Relaxed structures from a DFT study of Mn at the coincidence interface of Cu(111) with N-terminated wurtzite AlN(000-1)

They can include metastable forms and reference structures, such as a clean host or a free molecule. Learned potentials proposed many of the starting structures, and made any amorphous part.

A slab (Al36Cu87MnN36, net moment 10.5 μB), relaxed in r2SCAN with the first 31 atoms held:
160
Lattice="8.849 2.1896 0 -6.3207 6.5687 0 0 0 35.87" pbc="T T F"
N 1.267 1.196 14.029
N 4.219 1.945 14.029
N 7.164 2.667 14.021
N -0.851 3.387 14.015
N 2.095 4.127 14.029
N 5.051 4.865 14.015
N -2.94 5.584 14.015
N -0.003 6.316 14.021
N 2.949 7.043 14.021
Al 0.829 2.896 14.648
Al 3.787 3.656 14.648
Al -3.355 7.284 14.648
Al -4.211 4.38 14.658
Al 6.729 4.367 14.658
Al -1.257 5.089 14.658
Al 1.676 5.836 14.672
Al -0.412 8.021 14.672
Al 2.525 8.737 14.672
Cu -0.004 0.984 17.049
Cu 6.314 3.134 16.995
Cu -1.249 3.168 16.955
Cu -2.552 5.348 16.955
Cu 0.017 5.346 16.995
Cu 2.546 5.334 17.049
Cu 5.061 5.319 16.955
Cu -5.071 5.355 16.995
Cu -1.282 7.519 17.049
Cu 1.263 7.531 16.978
Cu 2.513 0.97 17.111
Cu 3.792 3.136 17.111
Cu 1.276 3.161 17.111
N 0.842 2.909 6.502
N 4.634 6.559 6.502
N -0.423 8.018 6.501
N 3.791 3.639 6.729
N 6.74 4.369 6.729
N -1.265 5.098 6.729
N 1.684 5.829 6.728
N -3.372 7.288 6.729
N 2.527 8.749 6.728
Al 1.244 1.284 7.069
Al 4.29 1.914 7.068
Al 7.104 2.61 7.066
Al -0.767 3.373 7.067
Al 2.047 4.07 7.069
Al 5.035 4.933 7.067
Al -3.008 5.53 7.067
Al -0.02 6.393 7.066
Al 3.025 7.023 7.066
N 1.265 1.201 9.017
N 4.208 1.938 9.017
N 7.166 2.669 9.015
N -0.848 3.396 9.016
N 2.109 4.129 9.017
N 5.055 4.851 9.016
N -2.947 5.59 9.016
N 0.001 6.31 9.015
N 2.943 7.047 9.015
Al 0.842 2.908 9.585
Al 3.79 3.639 9.596
Al 6.74 4.368 9.592
Al -1.264 5.098 9.592
Al 1.685 5.829 9.594
Al 4.634 6.56 9.58
Al -3.372 7.289 9.596
Al -0.423 8.018 9.583
Al 2.527 8.748 9.594
N 0.842 2.907 11.512
N 3.789 3.64 11.519
N 6.738 4.367 11.511
N -1.262 5.097 11.512
N 1.685 5.829 11.515
N 4.634 6.562 11.505
N -3.37 7.29 11.519
N -0.423 8.017 11.508
N 2.526 8.749 11.515
Al 1.263 1.203 12.104
Al 4.216 1.938 12.104
Al 7.161 2.665 12.099
Al -0.847 3.392 12.094
Al 2.102 4.127 12.104
Al 5.054 4.86 12.094
Al -2.947 5.584 12.094
Al 0 6.315 12.099
Al 2.949 7.046 12.099
Cu -0.01 2.423 19.12
Cu 5.067 2.408 19.133
Cu 7.58 2.41 19.11
Cu -3.802 4.604 19.064
Cu -1.267 4.616 19.064
Cu 1.263 4.624 19.13
Cu 3.799 4.611 19.118
Cu 6.327 4.604 19.065
Cu -5.076 6.789 19.133
Cu -2.534 6.788 19.121
Cu 0.003 6.8 19.11
Cu 2.519 6.803 19.11
Cu 2.525 2.417 19.162
Cu -2.533 3.874 21.134
Cu -1.275 1.681 21.163
Cu 1.254 1.678 21.186
Cu 3.792 1.678 21.188
Cu 6.317 1.677 21.182
Cu -0.011 3.875 21.163
Cu 2.522 3.881 21.182
Cu 5.056 3.878 21.164
Cu -3.798 6.054 21.169
Cu -1.268 6.054 21.163
Cu 1.256 6.066 21.179
Cu 3.788 6.07 21.159
Cu 2.515 8.248 21.183
Cu -0.012 0.947 23.242
Cu 2.521 0.943 23.243
Cu -1.273 3.141 23.223
Cu 1.257 3.14 23.231
Cu 3.788 3.143 23.229
Cu 6.311 3.139 23.232
Cu -5.069 5.329 23.241
Cu -2.538 5.323 23.236
Cu -0.013 5.327 23.24
Cu 2.522 5.338 23.231
Cu 5.051 5.338 23.219
Cu -1.275 7.508 23.244
Cu 1.248 7.515 23.251
Cu -0.004 2.409 25.286
Cu 2.524 2.405 25.289
Cu 5.045 2.399 25.287
Cu 7.575 2.402 25.3
Cu -3.813 4.596 25.306
Cu -1.278 4.595 25.311
Cu 1.256 4.603 25.287
Cu 3.784 4.607 25.276
Cu 6.314 4.601 25.276
Cu -5.065 6.774 25.309
Cu -2.543 6.766 25.316
Cu -0.026 6.771 25.322
Cu 2.503 6.785 25.311
Cu 3.789 1.647 27.335
Cu -1.272 1.692 27.332
Cu 1.258 1.654 27.329
Cu 6.316 1.665 27.338
Cu 2.524 3.873 27.317
Cu 5.048 3.861 27.307
Cu -2.553 3.882 27.363
Cu -0.005 3.883 27.353
Cu -3.799 6.021 27.429
Cu 1.221 6.047 27.39
Cu 3.764 6.084 27.363
Cu 2.543 8.23 27.384
Cu -1.29 6.012 27.455
Cu 2.541 1.005 29.339
Cu 1.305 3.117 29.339
Cu 2.485 5.308 29.326
Cu 4.992 5.266 29.308
Cu -1.267 7.602 29.346
Cu 1.251 7.551 29.335
Cu -0.001 0.984 29.362
Cu 3.786 3.148 29.392
Cu 6.326 3.156 29.389
Mn -1.272 3.268 29.497

A slab (Al36Cu87MnN36, net moment 10.1 μB), relaxed in r2SCAN with the first 31 atoms held:
160
Lattice="8.849 2.1896 0 -6.3207 6.5687 0 0 0 35.87" pbc="T T F"
N 1.267 1.196 14.029
N 4.219 1.945 14.029
N 7.164 2.667 14.021
N -0.851 3.387 14.015
N 2.095 4.127 14.029
N 5.051 4.865 14.015
N -2.94 5.584 14.015
N -0.003 6.316 14.021
N 2.949 7.043 14.021
Al 0.829 2.896 14.648
Al 3.787 3.656 14.648
Al -3.355 7.284 14.648
Al -4.211 4.38 14.658
Al 6.729 4.367 14.658
Al -1.257 5.089 14.658
Al 1.676 5.836 14.672
Al -0.412 8.021 14.672
Al 2.525 8.737 14.672
Cu -0.004 0.984 17.049
Cu 6.314 3.134 16.995
Cu -1.249 3.168 16.955
Cu -2.552 5.348 16.955
Cu 0.017 5.346 16.995
Cu 2.546 5.334 17.049
Cu 5.061 5.319 16.955
Cu -5.071 5.355 16.995
Cu -1.282 7.519 17.049
Cu 1.263 7.531 16.978
Cu 2.513 0.97 17.111
Cu 3.792 3.136 17.111
Cu 1.276 3.161 17.111
N 0.842 2.909 6.502
N 4.634 6.559 6.502
N -0.423 8.018 6.501
N 3.791 3.639 6.729
N 6.741 4.369 6.729
N -1.265 5.098 6.729
N 1.684 5.828 6.728
N -3.372 7.288 6.729
N 2.527 8.748 6.728
Al 1.244 1.284 7.069
Al 4.29 1.914 7.068
Al 7.104 2.61 7.066
Al -0.767 3.373 7.067
Al 2.047 4.07 7.069
Al 5.036 4.933 7.067
Al -3.008 5.53 7.067
Al -0.02 6.393 7.066
Al 3.025 7.023 7.066
N 1.265 1.201 9.017
N 4.208 1.938 9.017
N 7.166 2.669 9.015
N -0.848 3.396 9.016
N 2.109 4.129 9.017
N 5.055 4.851 9.016
N -2.947 5.59 9.016
N 0.001 6.31 9.015
N 2.943 7.047 9.015
Al 0.842 2.908 9.585
Al 3.79 3.639 9.596
Al 6.74 4.368 9.592
Al -1.264 5.098 9.592
Al 1.684 5.829 9.594
Al 4.634 6.56 9.58
Al -3.372 7.289 9.596
Al -0.423 8.018 9.583
Al 2.527 8.748 9.594
N 0.842 2.907 11.512
N 3.789 3.64 11.519
N 6.738 4.367 11.511
N -1.262 5.097 11.512
N 1.685 5.829 11.515
N 4.634 6.562 11.505
N -3.37 7.29 11.519
N -0.423 8.017 11.508
N 2.526 8.748 11.515
Al 1.263 1.203 12.104
Al 4.216 1.938 12.104
Al 7.161 2.665 12.099
Al -0.847 3.392 12.094
Al 2.102 4.127 12.104
Al 5.054 4.86 12.094
Al -2.947 5.584 12.094
Al -0.001 6.315 12.099
Al 2.949 7.046 12.099
Cu -0.008 2.428 19.118
Cu 5.068 2.413 19.133
Cu 7.581 2.415 19.112
Cu -3.803 4.609 19.066
Cu -1.269 4.622 19.062
Cu 1.264 4.63 19.13
Cu 3.8 4.617 19.118
Cu 6.327 4.608 19.063
Cu -5.076 6.794 19.134
Cu -2.534 6.793 19.121
Cu 0.003 6.805 19.109
Cu 2.519 6.808 19.11
Cu 2.526 2.422 19.161
Cu -2.534 3.88 21.131
Cu -1.271 1.691 21.158
Cu 1.255 1.688 21.186
Cu 3.793 1.688 21.187
Cu 6.319 1.686 21.182
Cu -0.014 3.887 21.158
Cu 2.523 3.892 21.181
Cu 5.057 3.888 21.164
Cu -3.799 6.063 21.169
Cu -1.268 6.064 21.163
Cu 1.257 6.077 21.183
Cu 3.788 6.079 21.163
Cu 2.517 8.256 21.187
Cu -0.008 0.961 23.243
Cu 2.52 0.957 23.241
Cu -1.272 3.155 23.219
Cu 1.252 3.16 23.222
Cu 3.788 3.157 23.226
Cu 6.32 3.155 23.222
Cu -2.539 5.33 23.228
Cu -0.014 5.343 23.24
Cu 2.52 5.35 23.238
Cu 5.049 5.349 23.224
Cu -1.273 7.523 23.242
Cu -5.066 5.342 23.252
Cu 1.251 7.53 23.259
Cu -0.006 2.428 25.283
Cu 2.511 2.43 25.274
Cu 5.06 2.426 25.275
Cu 7.585 2.42 25.304
Cu -3.808 4.609 25.32
Cu -1.277 4.611 25.309
Cu 1.247 4.621 25.294
Cu 3.781 4.616 25.287
Cu 6.316 4.62 25.272
Cu -5.057 6.794 25.323
Cu -2.542 6.773 25.299
Cu -0.027 6.792 25.328
Cu 2.508 6.798 25.32
Cu -1.281 1.694 27.317
Cu 1.229 1.671 27.345
Cu 2.499 3.911 27.335
Cu 5.054 3.91 27.321
Mn 3.783 1.683 27.37
Cu 6.34 1.684 27.352
Cu -2.533 3.912 27.367
Cu -0.012 3.897 27.359
Cu 1.224 6.067 27.398
Cu 3.777 6.09 27.373
Cu 2.559 8.235 27.394
Cu -3.796 6.025 27.461
Cu -1.271 6.029 27.456
Cu -1.276 3.108 29.316
Cu 1.256 3.159 29.348
Cu 5.055 5.305 29.323
Cu 2.521 5.35 29.336
Cu 1.26 7.556 29.349
Cu -0.019 0.986 29.363
Cu 2.513 1.036 29.398
Cu 6.319 3.159 29.394
Cu -1.268 7.616 29.4
Cu 3.775 3.197 29.453

A slab (Al36Cu87MnN36, net moment 10.4 μB), relaxed in r2SCAN with the first 31 atoms held:
160
Lattice="8.849 2.1896 0 -6.3207 6.5687 0 0 0 35.87" pbc="T T F"
N 1.267 1.196 14.029
N 4.219 1.945 14.029
N 7.164 2.667 14.021
N -0.851 3.387 14.015
N 2.095 4.127 14.029
N 5.051 4.865 14.015
N -2.94 5.584 14.015
N -0.003 6.316 14.021
N 2.949 7.043 14.021
Al 0.829 2.896 14.648
Al 3.787 3.656 14.648
Al -3.355 7.284 14.648
Al -4.211 4.38 14.658
Al 6.729 4.367 14.658
Al -1.257 5.089 14.658
Al 1.676 5.836 14.672
Al -0.412 8.021 14.672
Al 2.525 8.737 14.672
Cu -0.004 0.984 17.049
Cu 6.314 3.134 16.995
Cu -1.249 3.168 16.955
Cu -2.552 5.348 16.955
Cu 0.017 5.346 16.995
Cu 2.546 5.334 17.049
Cu 5.061 5.319 16.955
Cu -5.071 5.355 16.995
Cu -1.282 7.519 17.049
Cu 1.263 7.531 16.978
Cu 2.513 0.97 17.111
Cu 3.792 3.136 17.111
Cu 1.276 3.161 17.111
N 0.842 2.909 6.502
N 4.634 6.559 6.502
N -0.423 8.018 6.501
N 3.791 3.639 6.729
N 6.741 4.369 6.729
N -1.265 5.098 6.729
N 1.684 5.828 6.728
N -3.372 7.289 6.729
N 2.527 8.748 6.728
Al 1.244 1.284 7.069
Al 4.29 1.914 7.068
Al 7.104 2.61 7.066
Al -0.767 3.373 7.067
Al 2.047 4.07 7.069
Al 5.036 4.933 7.067
Al -3.008 5.53 7.067
Al -0.02 6.393 7.066
Al 3.025 7.023 7.066
N 1.265 1.201 9.017
N 4.208 1.938 9.017
N 7.166 2.669 9.015
N -0.848 3.396 9.016
N 2.109 4.129 9.017
N 5.055 4.851 9.016
N -2.947 5.59 9.016
N 0.001 6.311 9.015
N 2.943 7.047 9.015
Al 0.842 2.908 9.585
Al 3.79 3.639 9.596
Al 6.74 4.368 9.592
Al -1.264 5.098 9.592
Al 1.685 5.829 9.594
Al 4.634 6.56 9.58
Al -3.372 7.289 9.596
Al -0.423 8.018 9.583
Al 2.527 8.748 9.594
N 0.842 2.907 11.512
N 3.789 3.64 11.519
N 6.738 4.367 11.511
N -1.262 5.097 11.512
N 1.685 5.829 11.515
N 4.634 6.562 11.505
N -3.37 7.29 11.519
N -0.423 8.017 11.508
N 2.526 8.749 11.515
Al 1.263 1.203 12.104
Al 4.216 1.938 12.104
Al 7.161 2.665 12.099
Al -0.847 3.392 12.094
Al 2.102 4.127 12.104
Al 5.054 4.86 12.094
Al -2.947 5.584 12.094
Al 0 6.315 12.099
Al 2.949 7.046 12.099
Cu -0.011 2.424 19.117
Cu 5.067 2.408 19.134
Cu 7.58 2.409 19.107
Cu -3.806 4.606 19.065
Cu -1.269 4.617 19.058
Cu 1.263 4.626 19.133
Cu 3.797 4.613 19.122
Cu 6.324 4.603 19.062
Cu -5.076 6.793 19.135
Cu -2.535 6.79 19.121
Cu 0.004 6.8 19.108
Cu 2.52 6.803 19.112
Cu 2.524 2.423 19.165
Cu -2.536 3.875 21.121
Cu -1.279 1.677 21.154
Cu 1.25 1.685 21.191
Cu 3.787 1.683 21.188
Cu 6.319 1.677 21.181
Cu -0.014 3.874 21.157
Cu 2.521 3.888 21.197
Cu 5.053 3.877 21.164
Cu -3.803 6.06 21.171
Cu -1.265 6.058 21.153
Cu 1.261 6.07 21.183
Cu 3.786 6.074 21.17
Cu 2.516 8.25 21.185
Cu -0.018 0.949 23.241
Cu -1.279 3.131 23.2
Cu 1.252 3.149 23.242
Cu 6.307 3.137 23.23
Cu 3.782 3.151 23.243
Cu -2.534 5.33 23.208
Cu -0.004 5.322 23.22
Cu 5.054 5.341 23.213
Cu -1.276 7.518 23.225
Cu 2.51 0.956 23.253
Cu -5.076 5.338 23.258
Cu 2.52 5.353 23.264
Cu 1.258 7.517 23.26
Cu -1.264 4.559 25.249
Cu -0.015 2.392 25.283
Cu 2.515 2.423 25.316
Cu 5.039 2.409 25.295
Cu 7.566 2.388 25.309
Cu -3.794 4.619 25.273
Cu 1.268 4.617 25.322
Cu 3.804 4.637 25.286
Cu 6.305 4.589 25.275
Cu -0.015 6.746 25.267
Cu -5.1 6.789 25.331
Cu -2.535 6.783 25.279
Cu 2.478 6.81 25.404
Cu -1.336 1.631 27.323
Cu 3.8 1.642 27.342
Cu 0.078 3.802 27.322
Cu -2.523 3.851 27.318
Cu 2.632 3.957 27.317
Cu -1.259 5.92 27.276
Cu -3.83 6.124 27.322
Cu 3.809 6.213 27.342
Cu -0.04 8.094 27.273
Cu 1.265 1.71 27.373
Cu 5.063 3.867 27.378
Cu 2.482 8.321 27.63
Mn 1.226 6.022 28.26
Cu 6.774 2.414 29.337
Cu -3.301 5.004 29.341
Cu -1.384 7.022 29.329
Cu 2.455 1.024 29.361
Cu -0.186 1.921 29.371
Cu 1.657 3.486 29.388
Cu -0.899 4.437 29.365
Cu 6.18 4.764 29.425
Cu 3.685 5.101 29.364
Cu 4.25 2.797 29.456

A slab (Al36Cu87MnN36, net moment 10.3 μB), relaxed in r2SCAN with the first 31 atoms held:
160
Lattice="8.849 2.1896 0 -6.3207 6.5687 0 0 0 35.87" pbc="T T F"
N 1.267 1.196 14.029
N 4.219 1.945 14.029
N 7.164 2.667 14.021
N -0.851 3.387 14.015
N 2.095 4.127 14.029
N 5.051 4.865 14.015
N -2.94 5.584 14.015
N -0.003 6.316 14.021
N 2.949 7.043 14.021
Al 0.829 2.896 14.648
Al 3.787 3.656 14.648
Al -3.355 7.284 14.648
Al -4.211 4.38 14.658
Al 6.729 4.367 14.658
Al -1.257 5.089 14.658
Al 1.676 5.836 14.672
Al -0.412 8.021 14.672
Al 2.525 8.737 14.672
Cu -0.004 0.984 17.049
Cu 6.314 3.134 16.995
Cu -1.249 3.168 16.955
Cu -2.552 5.348 16.955
Cu 0.017 5.346 16.995
Cu 2.546 5.334 17.049
Cu 5.061 5.319 16.955
Cu -5.071 5.355 16.995
Cu -1.282 7.519 17.049
Cu 1.263 7.531 16.978
Cu 2.513 0.97 17.111
Cu 3.792 3.136 17.111
Cu 1.276 3.161 17.111
N 0.842 2.909 6.501
N 4.634 6.559 6.501
N -0.423 8.018 6.5
N 3.791 3.639 6.728
N 6.741 4.369 6.728
N -1.265 5.098 6.729
N 1.684 5.828 6.727
N -3.372 7.289 6.728
N 2.527 8.748 6.727
Al 1.244 1.284 7.068
Al 4.29 1.914 7.068
Al 7.104 2.61 7.066
Al -0.766 3.373 7.067
Al 2.047 4.07 7.068
Al 5.036 4.934 7.066
Al -3.008 5.53 7.066
Al -0.021 6.393 7.066
Al 3.025 7.023 7.066
N 1.265 1.201 9.017
N 4.208 1.938 9.017
N 7.166 2.669 9.014
N -0.848 3.396 9.016
N 2.109 4.129 9.017
N 5.055 4.851 9.015
N -2.946 5.59 9.016
N 0.001 6.31 9.014
N 2.943 7.047 9.014
Al 0.842 2.908 9.585
Al 3.79 3.639 9.596
Al 6.74 4.368 9.591
Al -1.264 5.098 9.592
Al 1.685 5.829 9.594
Al 4.634 6.56 9.579
Al -3.372 7.289 9.596
Al -0.423 8.018 9.582
Al 2.527 8.748 9.594
N 0.842 2.907 11.512
N 3.789 3.64 11.519
N 6.738 4.367 11.511
N -1.262 5.097 11.511
N 1.685 5.829 11.515
N 4.634 6.562 11.504
N -3.37 7.29 11.519
N -0.423 8.017 11.508
N 2.526 8.749 11.515
Al 1.263 1.203 12.104
Al 4.216 1.938 12.103
Al 7.161 2.665 12.099
Al -0.847 3.392 12.093
Al 2.102 4.127 12.104
Al 5.054 4.86 12.094
Al -2.947 5.584 12.094
Al 0 6.315 12.099
Al 2.949 7.046 12.099
Cu -0.009 2.425 19.123
Cu 5.067 2.407 19.129
Cu 7.582 2.412 19.107
Cu -3.803 4.601 19.064
Cu -1.268 4.614 19.065
Cu 1.263 4.624 19.136
Cu 3.796 4.61 19.121
Cu 6.325 4.603 19.063
Cu -5.074 6.791 19.132
Cu -2.532 6.786 19.117
Cu 0.005 6.799 19.108
Cu 2.52 6.802 19.11
Cu 2.525 2.418 19.163
Cu -2.533 3.868 21.132
Cu -1.278 1.683 21.162
Cu 1.252 1.683 21.191
Cu 3.794 1.677 21.18
Cu 6.321 1.679 21.174
Cu -0.012 3.875 21.174
Cu 2.518 3.878 21.193
Cu 5.052 3.873 21.161
Cu -3.795 6.054 21.16
Cu -1.26 6.053 21.158
Cu 1.259 6.069 21.185
Cu 3.786 6.067 21.16
Cu 2.517 8.255 21.179
Cu 2.52 0.947 23.229
Cu -0.017 0.959 23.248
Cu -1.273 3.139 23.237
Cu 3.784 3.133 23.233
Cu 6.311 3.138 23.228
Cu -5.066 5.333 23.224
Cu -2.529 5.319 23.211
Cu 2.518 5.332 23.245
Cu 5.048 5.324 23.213
Cu -1.266 7.509 23.224
Cu 1.257 7.524 23.245
Cu 1.248 3.143 23.263
Cu -0.003 5.326 23.252
Cu 2.517 2.402 25.303
Cu 5.052 2.394 25.283
Cu 7.571 2.415 25.309
Cu -3.805 4.586 25.256
Cu -1.265 4.589 25.313
Cu 3.781 4.585 25.282
Cu 6.315 4.587 25.285
Cu -5.07 6.79 25.287
Cu -2.536 6.777 25.264
Cu -0.004 6.79 25.303
Cu 2.515 6.787 25.293
Cu -0.02 2.42 25.351
Cu 1.243 4.591 25.354
Cu 3.807 1.664 27.328
Cu -2.551 3.821 27.318
Cu 5.082 3.841 27.328
Cu -3.795 6.03 27.3
Cu 3.768 6.045 27.308
Cu -1.272 6.056 27.322
Cu 2.525 8.252 27.334
Cu -1.297 1.65 27.429
Cu 1.275 1.671 27.355
Cu 6.321 1.687 27.388
Cu 2.54 3.857 27.363
Cu 1.234 6.067 27.387
Mn -0.061 3.878 27.743
Cu 0.139 0.911 29.342
Cu -2.52 5.261 29.276
Cu 5.03 5.319 29.294
Cu -1.212 7.43 29.321
Cu 1.326 7.515 29.338
Cu 2.64 0.842 29.396
Cu 3.936 3.076 29.354
Cu -5.035 5.281 29.381
Cu 2.551 5.268 29.356
Cu 1.534 2.979 29.471

A slab (Al36Cu88N36, net moment 5.9 μB), relaxed in r2SCAN with the first 31 atoms held:
160
Lattice="8.849 2.1896 0 -6.3207 6.5687 0 0 0 35.87" pbc="T T F"
N 1.267 1.196 14.029
N 4.219 1.945 14.029
N 7.164 2.667 14.021
N -0.851 3.387 14.015
N 2.095 4.127 14.029
N 5.051 4.865 14.015
N -2.94 5.584 14.015
N -0.003 6.316 14.021
N 2.949 7.043 14.021
Al 0.829 2.896 14.648
Al 3.787 3.656 14.648
Al -3.355 7.284 14.648
Al -4.211 4.38 14.658
Al 6.729 4.367 14.658
Al -1.257 5.089 14.658
Al 1.676 5.836 14.672
Al -0.412 8.021 14.672
Al 2.525 8.737 14.672
Cu -0.004 0.984 17.049
Cu 6.314 3.134 16.995
Cu -1.249 3.168 16.955
Cu -2.552 5.348 16.955
Cu 0.017 5.346 16.995
Cu 2.546 5.334 17.049
Cu 5.061 5.319 16.955
Cu -5.071 5.355 16.995
Cu -1.282 7.519 17.049
Cu 1.263 7.531 16.978
Cu 2.513 0.97 17.111
Cu 3.792 3.136 17.111
Cu 1.276 3.161 17.111
N 0.842 2.909 6.502
N 4.634 6.558 6.502
N -0.423 8.018 6.501
N 3.791 3.639 6.729
N 6.741 4.369 6.729
N -1.265 5.098 6.729
N 1.684 5.828 6.728
N -3.372 7.288 6.729
N 2.527 8.748 6.728
Al 1.244 1.284 7.069
Al 4.289 1.914 7.069
Al 7.104 2.61 7.067
Al -0.767 3.373 7.068
Al 2.048 4.07 7.069
Al 5.036 4.933 7.067
Al -3.008 5.53 7.067
Al -0.02 6.393 7.066
Al 3.025 7.023 7.066
N 1.265 1.201 9.018
N 4.208 1.938 9.018
N 7.166 2.668 9.015
N -0.848 3.396 9.017
N 2.108 4.128 9.018
N 5.055 4.851 9.016
N -2.947 5.59 9.016
N 0.001 6.31 9.015
N 2.943 7.047 9.015
Al 0.842 2.908 9.585
Al 3.79 3.639 9.596
Al 6.74 4.368 9.592
Al -1.264 5.098 9.592
Al 1.685 5.829 9.595
Al 4.634 6.56 9.58
Al -3.372 7.289 9.597
Al -0.423 8.018 9.583
Al 2.527 8.748 9.595
N 0.842 2.907 11.513
N 3.789 3.64 11.519
N 6.738 4.367 11.512
N -1.262 5.097 11.511
N 1.685 5.829 11.515
N 4.634 6.562 11.505
N -3.37 7.289 11.519
N -0.423 8.017 11.509
N 2.526 8.748 11.515
Al 1.263 1.203 12.104
Al 4.216 1.938 12.104
Al 7.161 2.665 12.099
Al -0.847 3.392 12.094
Al 2.102 4.127 12.104
Al 5.054 4.86 12.094
Al -2.947 5.584 12.094
Al 0 6.315 12.099
Al 2.949 7.046 12.1
Cu -0.011 2.426 19.121
Cu 5.067 2.409 19.131
Cu 7.58 2.413 19.109
Cu -3.805 4.602 19.064
Cu -1.27 4.617 19.065
Cu 1.261 4.626 19.134
Cu 3.796 4.611 19.12
Cu 6.324 4.605 19.065
Cu -5.076 6.791 19.132
Cu -2.534 6.788 19.118
Cu 0.003 6.801 19.11
Cu 2.519 6.803 19.11
Cu 2.524 2.419 19.162
Cu -2.537 3.872 21.134
Cu -1.281 1.685 21.163
Cu 1.249 1.683 21.186
Cu 3.791 1.679 21.182
Cu 6.317 1.683 21.181
Cu -0.016 3.878 21.168
Cu 2.516 3.881 21.186
Cu 5.051 3.877 21.163
Cu -3.798 6.055 21.162
Cu -1.266 6.058 21.16
Cu 1.256 6.072 21.184
Cu 3.784 6.068 21.162
Cu 2.514 8.255 21.18
Cu 2.517 0.946 23.229
Cu -0.02 0.958 23.244
Cu -1.282 3.146 23.234
Cu 1.246 3.145 23.243
Cu 3.78 3.139 23.23
Cu 6.307 3.146 23.236
Cu -5.069 5.332 23.229
Cu -2.534 5.324 23.221
Cu -0.012 5.333 23.245
Cu 2.515 5.336 23.24
Cu 5.046 5.33 23.22
Cu -1.271 7.517 23.233
Cu 1.252 7.527 23.252
Cu -0.027 2.417 25.31
Cu 2.511 2.402 25.288
Cu 5.046 2.407 25.291
Cu 7.562 2.423 25.313
Cu -3.804 4.591 25.274
Cu -1.275 4.598 25.314
Cu 1.241 4.598 25.312
Cu 3.778 4.589 25.282
Cu 6.307 4.599 25.305
Cu -5.075 6.787 25.287
Cu -2.536 6.78 25.281
Cu -0.014 6.796 25.312
Cu 2.507 6.785 25.301
Cu 1.233 1.679 27.328
Cu 3.79 1.67 27.323
Cu 2.506 3.869 27.33
Cu -3.808 6.048 27.312
Cu 3.775 6.05 27.314
Cu 2.497 8.243 27.333
Cu -1.293 1.695 27.426
Cu 6.311 1.701 27.387
Cu -2.519 3.849 27.365
Cu -0.038 3.865 27.432
Cu 5.069 3.854 27.356
Cu -1.257 6.035 27.369
Cu 1.213 6.033 27.386
Cu 0.075 0.899 29.333
Cu 1.328 3.08 29.333
Cu 3.79 3.129 29.342
Cu -2.595 5.342 29.314
Cu 4.999 5.348 29.31
Cu -1.282 7.507 29.32
Cu 1.273 7.506 29.332
Cu 2.546 0.933 29.386
Cu -5.078 5.305 29.385
Cu 2.528 5.304 29.352
